Relaxed structures: Fm-3m Au(111) on C2/m Ta2Te3(20-1)

20 cells of Au(111) on 4 of Ta2Te3(20-1), with [01-1] along [1-32]; the film is strained by +2.5% and −3.7% in the plane and +0.8% along its normal. The learned potential PET-MAD placed the film on the substrate, for up to three pairs of terminations. DFT then relaxed up to 6 Å on each side of the interface, with the rest of the substrate held and the rest of the film rigid, and the same atoms of each slab alone.

The interface (Au100Ta32Te48), relaxed in r2SCAN+rVV10:
180
Lattice="-5.2786 10.2702 0 -8.7977 -10.2702 0 0 0 38.4" pbc="T T F"
Te -8.797 -3.469 7.143
Te -5.278 -3.469 7.143
Te -7.037 6.801 7.143
Te -3.518 6.801 7.143
Te -10.561 -0.183 7.901
Te -7.042 -0.183 7.901
Te -3.523 -0.183 7.901
Te -5.283 10.087 7.901
Te -7.038 -7.047 7.981
Te -8.797 3.223 7.981
Te -5.278 3.224 7.981
Te -1.759 3.224 7.981
Ta -10.559 -4.421 9.089
Ta -7.04 -4.421 9.089
Ta -8.8 5.849 9.089
Ta -5.281 5.849 9.089
Ta -12.319 -1.868 9.438
Ta -8.8 -1.868 9.438
Ta -5.28 -1.868 9.438
Ta -1.762 -1.868 9.438
Ta -12.325 1.07 9.809
Ta -8.806 1.07 9.809
Ta -5.286 1.07 9.809
Ta -1.768 1.071 9.809
Ta -8.8 -6.638 10.122
Ta -10.559 3.633 10.122
Ta -7.04 3.633 10.122
Ta -3.521 3.633 10.122
Te -8.796 -4.027 11.227
Te -5.277 -4.027 11.227
Te -7.037 6.244 11.227
Te -3.518 6.244 11.227
Te -10.562 -0.616 11.344
Te -7.043 -0.615 11.344
Te -3.524 -0.615 11.344
Te -5.284 9.655 11.344
Te -7.038 -7.568 12.068
Te -8.798 2.702 12.068
Te -5.279 2.702 12.068
Te -1.759 2.702 12.068
Te -10.557 -3.085 14.489
Te -7.038 -3.085 14.489
Te -3.519 -3.085 14.489
Te -5.279 7.185 14.489
Te -8.802 -6.648 15.226
Te -12.321 0.192 15.198
Te -8.797 0.189 15.197
Te -5.274 0.196 15.207
Te -1.762 0.182 15.202
Te -10.552 3.624 15.225
Te -7.036 3.627 15.24
Te -3.522 3.617 15.238
Ta -8.801 -4.004 16.449
Ta -5.276 -4.001 16.453
Ta -7.038 6.272 16.46
Ta -3.522 6.26 16.451
Ta -10.564 -1.499 16.759
Ta -7.03 -1.496 16.762
Ta -3.522 -1.496 16.775
Ta -5.273 8.77 16.769
Ta -8.811 -8.766 17.064
Ta -10.563 1.509 17.058
Ta -7.038 1.507 17.068
Ta -3.504 1.503 17.077
Ta -10.554 -6.226 17.34
Ta -7.041 -6.22 17.329
Ta -8.802 4.064 17.343
Ta -5.274 4.051 17.352
Te -10.554 -3.609 18.582
Te -7.054 -3.607 18.585
Te -3.526 -3.602 18.606
Te -12.298 -0.173 18.613
Te -8.806 -0.181 18.605
Te -5.298 -0.174 18.627
Te -1.746 -0.175 18.633
Te -5.261 6.661 18.599
Te -8.779 -7.109 19.293
Te -10.559 3.166 19.279
Te -7.049 3.159 19.291
Te -3.513 3.153 19.312
Au -10.428 -3.137 21.485
Au -7.586 -3.146 21.499
Au -11.831 -0.637 21.488
Au -8.945 -0.637 21.473
Au -6.093 -0.643 21.532
Au -4.46 7.115 21.527
Au -4.771 -3.161 21.583
Au -0.566 -0.652 21.607
Au -7.257 7.104 21.618
Au -3.322 -0.657 21.673
Au -10.319 1.87 21.746
Au -7.872 -8.381 21.764
Au -6.217 -5.665 21.776
Au -9.05 -5.649 21.758
Au -7.493 1.876 21.751
Au -4.681 1.889 21.786
Au -1.884 1.888 21.814
Au -8.697 4.599 21.824
Au -5.906 4.594 21.793
Au -3.089 4.611 21.765
Au -6.244 -2.251 24.005
Au -11.855 -2.24 23.971
Au -9.048 -2.247 23.953
Au -10.409 0.26 24.029
Au -7.594 0.259 24.04
Au -5.871 8.022 24.049
Au -9.254 -7.376 24.107
Au -6.443 -7.405 24.096
Au -10.517 -4.772 24.076
Au -7.707 -4.784 24.09
Au -4.901 -4.798 24.128
Au -3.425 -2.263 24.075
Au -13.215 0.28 24.067
Au -4.777 0.276 24.097
Au -1.952 0.284 24.121
Au -8.903 2.845 24.103
Au -6.083 2.865 24.111
Au -3.271 2.895 24.117
Au -7.353 5.474 24.139
Au -4.532 5.494 24.1
Au -9.363 -9.039 26.458
Au -10.682 -6.472 26.458
Au -7.867 -6.472 26.458
Au -12.002 -3.904 26.458
Au -9.187 -3.904 26.458
Au -6.372 -3.904 26.458
Au -3.556 -3.904 26.458
Au -13.322 -1.336 26.458
Au -10.506 -1.337 26.458
Au -7.691 -1.336 26.458
Au -4.876 -1.336 26.458
Au -2.061 -1.337 26.458
Au -11.826 1.231 26.458
Au -9.011 1.231 26.458
Au -6.196 1.231 26.458
Au -3.38 1.231 26.458
Au -10.33 3.799 26.458
Au -7.515 3.799 26.458
Au -4.7 3.799 26.458
Au -6.02 6.366 26.458
Au -7.93 -8.169 28.849
Au -9.25 -5.602 28.849
Au -6.435 -5.602 28.849
Au -10.569 -3.035 28.849
Au -7.754 -3.034 28.849
Au -4.939 -3.035 28.849
Au -11.889 -0.467 28.849
Au -9.074 -0.467 28.849
Au -6.259 -0.467 28.849
Au -3.443 -0.467 28.849
Au -0.628 -0.467 28.849
Au -10.393 2.101 28.849
Au -7.578 2.101 28.849
Au -4.763 2.101 28.849
Au -1.948 2.101 28.849
Au -8.898 4.668 28.849
Au -6.083 4.668 28.849
Au -3.267 4.668 28.849
Au -7.402 7.236 28.849
Au -4.587 7.236 28.849
Au -9.317 -7.302 31.302
Au -6.502 -7.302 31.302
Au -10.637 -4.735 31.302
Au -7.822 -4.735 31.302
Au -5.006 -4.735 31.302
Au -11.956 -2.167 31.302
Au -9.141 -2.167 31.302
Au -6.326 -2.167 31.302
Au -3.511 -2.167 31.302
Au -13.276 0.4 31.302
Au -10.461 0.4 31.302
Au -7.646 0.4 31.302
Au -4.83 0.4 31.302
Au -2.015 0.4 31.302
Au -8.965 2.968 31.302
Au -6.15 2.968 31.302
Au -3.335 2.968 31.302
Au -7.47 5.535 31.302
Au -4.654 5.535 31.302
Au -5.974 8.103 31.302

The strained slab of Fm-3m Au(111) alone (Au100), relaxed in r2SCAN+rVV10:
100
Lattice="-5.2786 10.2702 0 -8.7977 -10.2702 0 0 0 23.04" pbc="T T F"
Au -7.774 -8.329 6.743
Au -9.091 -5.761 6.743
Au -6.276 -5.762 6.743
Au -10.411 -3.194 6.743
Au -7.596 -3.195 6.742
Au -4.781 -3.195 6.743
Au -11.734 -0.627 6.743
Au -8.919 -0.628 6.743
Au -6.104 -0.628 6.743
Au -3.288 -0.627 6.743
Au -10.237 1.94 6.743
Au -7.422 1.94 6.743
Au -4.607 1.94 6.743
Au -1.792 1.941 6.743
Au -8.739 4.508 6.743
Au -5.924 4.508 6.744
Au -3.109 4.509 6.743
Au -7.244 7.076 6.743
Au -4.429 7.077 6.743
Au -5.752 9.644 6.743
Au -9.194 -7.416 9.148
Au -6.379 -7.416 9.148
Au -10.512 -4.848 9.148
Au -7.697 -4.849 9.148
Au -4.881 -4.849 9.149
Au -11.832 -2.281 9.149
Au -9.017 -2.281 9.149
Au -6.202 -2.282 9.149
Au -3.386 -2.281 9.149
Au -13.154 0.287 9.148
Au -10.338 0.286 9.148
Au -7.523 0.286 9.148
Au -4.708 0.286 9.149
Au -1.893 0.287 9.148
Au -8.842 2.853 9.149
Au -6.027 2.854 9.149
Au -3.212 2.854 9.149
Au -7.345 5.421 9.149
Au -4.53 5.422 9.149
Au -5.85 7.99 9.149
Au -9.3 -9.079 11.522
Au -10.62 -6.512 11.522
Au -7.805 -6.512 11.522
Au -11.94 -3.944 11.522
Au -9.125 -3.944 11.522
Au -6.309 -3.944 11.522
Au -3.494 -3.944 11.522
Au -13.259 -1.377 11.522
Au -10.444 -1.377 11.522
Au -7.629 -1.377 11.522
Au -4.814 -1.377 11.522
Au -1.998 -1.377 11.522
Au -11.764 1.191 11.522
Au -8.949 1.191 11.522
Au -6.133 1.191 11.522
Au -3.318 1.191 11.522
Au -10.268 3.759 11.522
Au -7.453 3.759 11.522
Au -4.638 3.759 11.522
Au -5.957 6.326 11.522
Au -7.868 -8.21 13.914
Au -9.188 -5.642 13.914
Au -6.372 -5.642 13.914
Au -10.507 -3.075 13.914
Au -7.692 -3.075 13.914
Au -4.877 -3.075 13.914
Au -11.827 -0.507 13.914
Au -9.012 -0.507 13.914
Au -6.196 -0.507 13.914
Au -3.381 -0.507 13.914
Au -0.566 -0.507 13.914
Au -10.331 2.061 13.914
Au -7.516 2.061 13.914
Au -4.701 2.061 13.914
Au -1.886 2.061 13.914
Au -8.836 4.628 13.914
Au -6.021 4.628 13.914
Au -3.205 4.628 13.914
Au -7.34 7.196 13.914
Au -4.525 7.196 13.914
Au -9.255 -7.343 16.366
Au -6.44 -7.343 16.366
Au -10.575 -4.775 16.366
Au -7.759 -4.775 16.366
Au -4.944 -4.775 16.366
Au -11.894 -2.207 16.366
Au -9.079 -2.207 16.366
Au -6.264 -2.207 16.366
Au -3.449 -2.207 16.366
Au -13.214 0.36 16.366
Au -10.399 0.36 16.366
Au -7.583 0.36 16.366
Au -4.768 0.36 16.366
Au -1.953 0.36 16.366
Au -8.903 2.928 16.366
Au -6.088 2.928 16.366
Au -3.272 2.928 16.366
Au -7.407 5.495 16.366
Au -4.592 5.495 16.366
Au -5.912 8.063 16.366
